Relaxed surfaces of AsSb3Al2Ga2 (C2)

Miller indices refer to the conventional cell with roughly a = 13.4 Å, b = 6.0 Å, c = 6.0 Å, beta = 116.6°. A slab's termination, or an adsorbate's site, needn't be the most stable one. Unless it was free, the lattice is the bulk crystal's, which may come from another functional.

A (11-1) slab (6 Al, 3 As, 6 Ga and 9 Sb atoms), relaxed in r2SCAN with the first 8 atoms held:
24
Lattice="7.388 0 0 2.4532 6.9652 0 0 0 25.0643" pbc="T T F"
Ga 8.65 6.12 11.408
Sb 1.227 3.484 11.512
Sb 6.15 6.964 11.516
Al 3.745 2.65 11.631
Al 7.265 2.671 13.648
Ga 4.943 5.983 13.647
Sb 2.461 6.958 13.638
As 4.917 3.491 13.656
Sb 8.469 3.404 6.976
Sb 6.036 6.866 6.961
Ga 3.341 2.368 7.743
Al 8.321 5.894 7.873
Ga 7.448 2.539 9.295
Al 4.859 6.185 9.28
As 0.037 0.029 9.399
Sb 4.968 3.511 9.433
Ga 3.777 2.677 15.727
Sb 3.73 0.026 15.778
Sb 1.259 3.505 15.783
Al 8.697 6.152 15.942
Al 4.471 5.898 17.439
Ga 7.057 2.278 17.455
Sb 4.73 3.338 18.146
As 9.723 6.891 18.059

A (101) slab (10 Al, 5 As, 10 Ga and 15 Sb atoms), relaxed in r2SCAN:
40
Lattice="6.0369 0 0 0 17.0662 0 0 0 22.9764" pbc="T T F"
Sb 3.072 2.139 6.924
Sb 3.03 6.341 6.935
Sb 3.148 10.742 6.94
As 3.102 14.925 7.151
Ga 1.844 8.586 7.655
Al 1.868 12.918 7.719
Ga 1.713 4.223 7.783
Al 1.949 16.958 7.761
Al 4.418 2.226 9.246
Al 4.468 6.277 9.214
Sb 5.884 8.544 9.335
Ga 4.313 14.962 9.318
Sb 5.898 0.012 9.356
As 5.886 4.239 9.368
Ga 4.294 10.676 9.363
Sb 5.882 12.813 9.396
Ga 1.311 4.276 11.401
Sb 2.921 6.395 11.397
Al 1.474 8.637 11.448
Sb 2.911 2.136 11.488
As 2.919 10.669 11.488
Al 1.474 12.7 11.528
Sb 2.921 14.942 11.579
Ga 1.311 17.061 11.575
As 5.886 0.033 13.608
Sb 5.898 4.259 13.621
Sb 5.882 8.525 13.58
Ga 4.294 10.662 13.613
Sb 5.884 12.794 13.642
Al 4.418 2.045 13.73
Ga 4.313 6.376 13.658
Al 4.468 15.061 13.762
Ga 1.713 0.048 15.194
Al 1.949 4.379 15.216
Al 1.868 8.419 15.258
Ga 1.844 12.751 15.321
As 3.102 6.412 15.825
Sb 3.148 10.596 16.036
Sb 3.03 14.996 16.042
Sb 3.072 2.132 16.052

A (11-1) slab (6 Al, 3 As, 6 Ga and 9 Sb atoms), relaxed in r2SCAN with the first 8 atoms held:
24
Lattice="7.388 0 0 2.4532 6.9652 0 0 0 25.0777" pbc="T T F"
As 7.384 0.006 11.426
Ga 7.409 2.498 11.417
Sb 4.927 3.474 11.408
Al 4.796 6.152 11.418
Ga 8.65 6.12 13.446
Sb 1.227 3.484 13.55
Sb 6.15 6.964 13.554
Al 3.745 2.65 13.67
Sb 9.662 6.826 6.904
As 4.788 3.394 7.017
Al 6.936 2.41 7.627
Ga 4.588 5.751 7.611
Ga 3.752 2.65 9.142
Sb 3.727 0.017 9.284
Sb 1.259 3.511 9.289
Al 8.719 6.176 9.339
Sb 0.05 0.029 15.617
As 4.951 3.506 15.683
Al 7.322 2.708 15.784
Ga 4.986 6.015 15.769
Ga 3.399 2.405 17.228
Al 8.262 5.841 17.317
Sb 8.503 3.361 18.116
Sb 5.99 6.887 18.098

A (210) slab (10 Al, 5 As, 10 Ga and 15 Sb atoms), relaxed in r2SCAN with the first 8 atoms held:
40
Lattice="6.0351 0 0 0.0084 17.0628 0 0 0 23.0018" pbc="T T F"
Ga 4.602 0.019 11.406
Sb 3.022 2.131 11.491
Ga 4.455 4.349 11.47
As 3.022 6.388 11.499
Al 4.448 8.425 11.504
Sb 3.021 10.662 11.491
Sb 3.026 14.938 11.481
Al 4.617 12.783 11.596
Sb 2.845 14.944 6.933
Sb 2.874 2.081 6.976
Sb 2.805 6.464 6.951
As 2.856 10.646 7.104
Ga 4.083 4.303 7.692
Ga 4.076 8.632 7.711
Al 3.991 12.697 7.733
Al 4.227 17.023 7.807
Ga 1.607 10.703 9.244
Al 1.487 2.007 9.283
Sb 0.029 12.82 9.349
Ga 1.52 15.014 9.257
Sb 0.047 4.261 9.369
Al 1.649 6.398 9.384
Sb 0.054 8.548 9.38
As 0.056 17.037 9.385
Sb 0.049 4.277 13.594
Ga 1.642 6.408 13.619
Sb 0.043 8.533 13.622
As 0.057 12.807 13.601
Sb 0.047 17.047 13.621
Ga 1.493 10.765 13.678
Al 1.515 14.83 13.722
Al 1.62 2.119 13.764
Ga 4.009 0.089 15.223
Ga 4.231 12.827 15.191
Al 4.062 4.165 15.271
Al 4.08 8.483 15.317
As 2.879 2.132 15.881
Sb 2.851 10.733 15.991
Sb 2.885 14.925 16.042
Sb 2.77 6.323 16.053

A (30-1) slab (10 Al, 5 As, 10 Ga and 15 Sb atoms), relaxed in r2SCAN:
40
Lattice="6.0369 0 0 0 17.0543 0 0 0 23.0231" pbc="T T F"
Sb 2.949 2.145 6.955
Sb 2.884 10.561 6.961
Sb 2.942 14.989 6.969
As 2.978 6.41 7.157
Al 4.158 12.751 7.683
Al 4.317 0.039 7.8
Ga 4.111 4.357 7.779
Ga 4.181 8.431 7.766
Ga 1.612 2.044 9.275
Al 1.724 6.376 9.28
Sb 0.144 12.794 9.348
Ga 1.574 15.034 9.275
As 0.143 0.024 9.381
Sb 0.14 4.243 9.379
Sb 0.145 8.525 9.444
Al 1.754 10.66 9.403
Al 4.73 -0.002 11.409
Sb 3.104 2.134 11.512
As 3.129 10.661 11.512
Ga 4.561 12.714 11.458
Sb 3.105 14.931 11.454
Al 4.73 4.27 11.614
Sb 3.105 6.391 11.569
Ga 4.561 8.609 11.565
Sb 0.14 0.025 13.644
As 0.143 4.244 13.642
Al 1.754 10.662 13.62
Sb 0.145 12.798 13.579
Ga 1.612 2.224 13.748
Ga 1.574 6.288 13.748
Sb 0.144 8.529 13.675
Al 1.724 14.946 13.743
Al 4.317 4.23 15.223
Ga 4.111 16.965 15.244
Al 4.158 8.572 15.34
Ga 4.181 12.891 15.257
As 2.978 14.912 15.866
Sb 2.949 2.123 16.068
Sb 2.942 6.334 16.054
Sb 2.884 10.762 16.062
